Relaxed structures from a DFT study of an O vacancy holding one H in amorphous In-Ga-Zn oxide (In:Ga:Zn = 2:1:1)

They can include metastable forms and reference structures, such as a clean host or a free molecule. Learned potentials proposed many of the starting structures, and made any amorphous part.

A periodic cell (Ga18HIn36O98Zn18, charge +1), relaxed in r2SCAN:
171
Lattice="12.9428 0 0 0 12.9428 0 0 0 12.9428" pbc="T T T"
O 10.251 1.077 0.233
O 1.774 2.616 0.208
O 9.117 4.076 0.171
O 6.989 8.892 0.164
O 8.785 11.68 0.212
In 12.398 9.265 0.522
O 2.372 12.535 0.538
O 10 8.703 0.702
Zn 5.491 10.105 0.695
In 3.586 1.355 0.844
O 12.214 3.01 0.829
In 1.369 6.321 0.893
Zn 6.987 7.133 0.871
Zn 8.473 9.905 0.976
In 4.929 4.925 1.089
O 3.675 9.541 1.238
O 11.227 11.262 1.411
O 6.073 11.757 1.43
Ga 0.881 2.893 1.918
Ga 8.725 4.58 1.934
Zn 2.653 11.178 1.867
In 10.792 2.066 2.042
O 12.429 7.703 1.973
O 0.861 10.261 2.047
In 7.063 2.056 2.069
O 10.71 5.194 2.076
O 5.456 6.866 2.054
Zn 9.41 12.215 2.073
O 6.746 4.207 2.239
O 8.283 6.419 2.216
In 10.289 7.263 2.248
O 0.958 4.739 2.281
O 5.056 1.726 2.389
O 9.013 2.894 2.746
Ga 12.477 11.489 2.713
O 2.362 2.042 2.755
O 3.742 4.726 2.763
O 2.271 7.08 2.792
O 7.82 0.287 2.933
O 8.426 10.568 2.886
In 4.138 8.222 2.984
Ga 6.743 11.558 3.119
O 0.407 0.022 3.263
O 10.561 0.399 3.318
In 0.91 8.616 3.314
O 12.394 2.701 3.4
Zn 12.094 4.654 3.352
O 5.475 9.858 3.471
O 3.161 12.134 3.456
Ga 2.152 5.324 3.58
In 6.447 5.845 3.671
In 4.254 3.045 3.798
Ga 2.103 0.599 3.901
O 11.707 10.447 3.997
O 10.126 7.795 4.291
In 8.88 0.979 4.631
O 2.801 9.24 4.6
In 9.65 10.026 4.559
O 0.04 5.741 4.656
O 5.053 7.195 4.688
In 12.176 0.991 4.792
O 6.102 12.101 4.812
In 4.17 10.98 4.889
Zn 6.199 8.739 4.964
O 5.455 4.436 5.051
O 2.587 4.466 5.124
O 7.277 2.268 5.233
O 7.909 5.564 5.213
Zn 11.694 7.269 5.238
O 0.243 8.561 5.2
O 4.058 1.756 5.379
Zn 5.822 0.969 5.541
O 1.307 1.31 5.494
O 7.951 9.174 5.5
O 8.903 11.976 5.605
Zn 8.713 7.306 5.67
O 10.474 1.652 5.819
Ga 12.461 10.314 5.766
Ga 7.065 3.994 5.912
O 12.443 12.187 6.128
In 4.136 5.832 6.167
Ga 2.081 8.653 6.281
Ga 0.628 5.68 6.43
O 10.795 9.849 6.425
O 5.436 9.941 6.379
O 3.184 12.034 6.387
In 2.522 2.802 6.517
O 2.162 6.786 6.49
In 7.185 11.098 6.594
Zn 1.339 12.58 6.695
Zn 10.282 11.629 6.998
O 12.085 6.706 7.065
O 0.83 9.85 7.158
O 6.027 0.016 7.432
O 0.924 4.205 7.533
O 5.335 6.977 7.493
Ga 10.079 1.733 7.598
O 3.711 4.292 7.614
O 8.817 7.515 7.612
O 6.848 4.34 7.736
Ga 5.067 8.809 7.828
O 3.248 8.994 7.779
Ga 4.111 12.842 7.759
O 8.269 1.865 8.015
Zn 12.562 8.378 7.951
O 3.079 1.475 8.103
O 10.5 3.372 8.226
O 8.677 10.772 8.165
O 10.404 0.073 8.391
In 7.173 6.436 8.351
O 1.39 12.32 8.631
Zn 5.164 3.608 8.671
Ga 9.062 9.026 8.694
O 12.929 1.617 8.845
Zn 8.579 3.696 8.828
Zn 2.308 4.959 8.78
Zn 10.571 6.453 8.76
O 6.538 9.155 8.842
Ga 6.93 0.954 8.852
In 2.198 10.369 8.943
O 10.867 8.564 9.009
O 4.101 11.544 9.041
In 12.315 3.681 9.168
In 12.32 12.581 9.251
Ga 1.773 1.317 9.415
O 8.916 5.545 9.375
O 5.521 1.888 9.492
O 12.153 5.714 9.641
O 0.797 8.697 9.608
Zn 9.025 12.114 9.551
In 12.083 9.979 10.219
O 6.604 6.754 10.329
O 7.671 0.174 10.399
O 1.392 3.128 10.353
O 2.393 5.933 10.355
O 4.627 4.239 10.498
O 7.77 3.348 10.716
O 8.711 8.905 10.653
In 0.478 6.914 10.802
In 6.511 8.993 10.912
O 10.136 11.124 10.867
O 2.362 0.517 10.963
In 4.145 12.168 10.981
In 4.651 6.249 11.083
O 11.171 3.225 11.179
O 4.486 8.287 11.228
H 9.438 10.495 11.161
O 2.47 10.769 11.164
In 8.007 5.397 11.347
O 12.628 0.312 11.527
In 5.837 2.545 11.487
O 11.725 8.384 11.605
In 2.746 4.019 11.722
O 5.735 10.883 11.705
Ga 9.925 8.089 11.821
In 0.027 2.312 11.915
In 9.167 2.33 11.934
Ga 1.307 12.189 11.972
O 9.726 6.329 12.103
O 5.002 0.629 12.214
O 12.842 10.861 12.172
In 2.94 9.073 12.254
O 0.122 5.486 12.395
In 10.983 12.187 12.52
In 6.941 12.534 12.537
O 6.313 5.677 12.627
In 11.136 4.81 12.746
O 1.239 8.062 12.661
O 7.343 1.7 12.938
O 4.418 3.172 12.931
O 3.257 5.749 12.904

A periodic cell (Ga18HIn36O98Zn18, charge +1), relaxed in HSE06:
171
Lattice="12.9428 0 0 0 12.9428 0 0 0 12.9428" pbc="T T T"
O 1.825 2.66 0.191
O 9.141 4.105 0.158
O 6.927 8.866 0.179
O 8.629 11.581 0.191
O 10.235 1.016 0.286
In 12.454 9.283 0.517
O 2.445 12.556 0.533
O 9.923 8.668 0.741
Zn 5.467 10.108 0.718
In 3.635 1.362 0.819
O 12.249 2.965 0.838
In 1.405 6.294 0.855
Zn 6.988 7.107 0.877
Zn 8.4 9.845 1.039
In 4.971 4.899 1.056
O 3.641 9.523 1.229
O 11.23 11.288 1.37
O 6.006 11.775 1.454
Ga 0.904 2.894 1.909
Ga 8.75 4.595 1.922
Zn 2.637 11.175 1.858
O 10.733 5.219 2.048
O 12.425 7.745 1.968
Zn 9.409 12.231 1.968
In 7.094 2.068 2.05
In 10.817 2.066 2.063
O 5.45 6.827 2.053
O 0.839 10.261 2.083
O 6.765 4.201 2.221
O 8.293 6.409 2.225
O 0.978 4.741 2.279
In 10.299 7.273 2.267
O 5.087 1.731 2.359
O 2.371 2.025 2.729
O 9.037 2.91 2.705
O 3.782 4.659 2.715
Ga 12.436 11.479 2.728
O 2.286 7.056 2.763
O 7.835 0.304 2.91
O 8.412 10.604 2.894
In 4.144 8.2 2.968
Ga 6.748 11.6 3.107
O 0.371 0.028 3.228
O 10.553 0.399 3.314
In 0.929 8.585 3.306
O 12.398 2.702 3.408
Zn 12.102 4.651 3.352
Ga 2.235 5.293 3.518
O 5.436 9.829 3.461
O 3.12 12.117 3.462
In 6.445 5.823 3.661
In 4.293 3.011 3.784
Ga 2.062 0.587 3.859
O 11.634 10.48 4.006
O 10.105 7.815 4.294
In 8.889 0.93 4.631
O 2.788 9.213 4.594
In 9.615 10.037 4.569
O 12.877 5.751 4.692
O 5.046 7.165 4.667
In 12.174 0.984 4.79
O 6.087 12.084 4.794
In 4.156 10.965 4.862
O 5.459 4.423 5.03
Zn 6.163 8.738 4.96
O 2.592 4.485 5.095
O 7.306 2.253 5.219
O 7.896 5.561 5.2
O 0.221 8.598 5.169
Zn 11.674 7.295 5.258
O 4.096 1.783 5.39
Zn 5.848 0.955 5.54
O 1.316 1.319 5.459
O 7.922 9.18 5.488
O 8.858 11.958 5.638
Zn 8.694 7.314 5.67
O 10.47 1.595 5.831
Ga 12.438 10.331 5.755
Ga 7.071 3.981 5.886
O 12.492 12.188 6.087
In 4.123 5.829 6.151
Ga 2.053 8.649 6.274
Ga 0.596 5.697 6.425
O 5.41 9.931 6.376
O 10.789 9.856 6.431
O 3.185 12.027 6.352
In 2.532 2.804 6.477
O 2.14 6.784 6.468
In 7.155 11.065 6.615
Zn 1.357 12.588 6.686
O 12.077 6.737 7.095
Zn 10.195 11.571 7.064
O 0.805 9.834 7.159
O 6.02 12.939 7.415
O 0.909 4.207 7.509
O 5.323 6.972 7.467
Ga 10.065 1.676 7.607
O 3.699 4.284 7.588
O 8.752 7.532 7.61
O 6.851 4.325 7.706
Ga 4.105 12.832 7.716
Ga 5.032 8.797 7.827
O 3.215 8.983 7.781
O 8.264 1.837 8.016
Zn 12.514 8.422 7.967
O 3.048 1.45 8.053
O 10.508 3.305 8.24
O 8.645 10.742 8.214
In 7.156 6.404 8.321
O 10.388 0.029 8.423
Zn 5.166 3.604 8.638
O 1.356 12.296 8.633
Ga 9.01 8.991 8.747
Ga 6.932 0.911 8.841
Zn 8.586 3.664 8.823
Zn 2.297 4.934 8.77
Zn 10.583 6.449 8.796
O 12.932 1.603 8.878
O 6.463 9.176 8.866
In 2.175 10.359 8.936
O 10.83 8.558 9.046
O 4.081 11.538 8.991
In 12.318 3.666 9.129
O 8.916 5.522 9.332
In 12.305 12.571 9.253
Ga 1.782 1.298 9.402
O 5.546 1.895 9.463
O 0.741 8.731 9.646
O 12.175 5.683 9.65
Zn 9.038 12.005 9.683
O 1.441 3.132 10.327
O 2.397 5.93 10.338
O 6.591 6.713 10.285
In 12.013 10.002 10.261
O 7.592 0.083 10.369
O 4.642 4.238 10.473
O 8.644 8.826 10.639
O 7.818 3.334 10.736
In 0.502 6.908 10.779
O 2.472 0.513 10.908
In 6.492 8.988 10.921
In 4.213 12.153 10.911
In 4.67 6.235 11.068
O 2.533 10.762 11.135
O 11.185 3.221 11.216
O 4.487 8.251 11.244
O 10.081 11.317 11.186
In 8.025 5.412 11.302
In 5.886 2.526 11.447
O 12.817 0.402 11.524
In 2.814 3.994 11.688
O 11.685 8.469 11.66
O 5.699 10.859 11.72
Ga 9.88 8.148 11.847
In 0.088 2.414 11.903
H 9.355 11.279 11.947
Ga 1.444 12.214 11.943
In 9.201 2.339 11.99
O 9.744 6.353 12.03
O 5.024 0.63 12.165
In 2.951 9.072 12.236
O 0.034 10.905 12.208
O 0.108 5.508 12.391
In 11.318 12.321 12.541
In 6.877 12.527 12.547
O 6.341 5.67 12.601
O 1.26 8.044 12.643
In 11.126 4.856 12.725
O 7.369 1.683 12.93
O 4.482 3.155 12.891
O 3.279 5.708 12.886
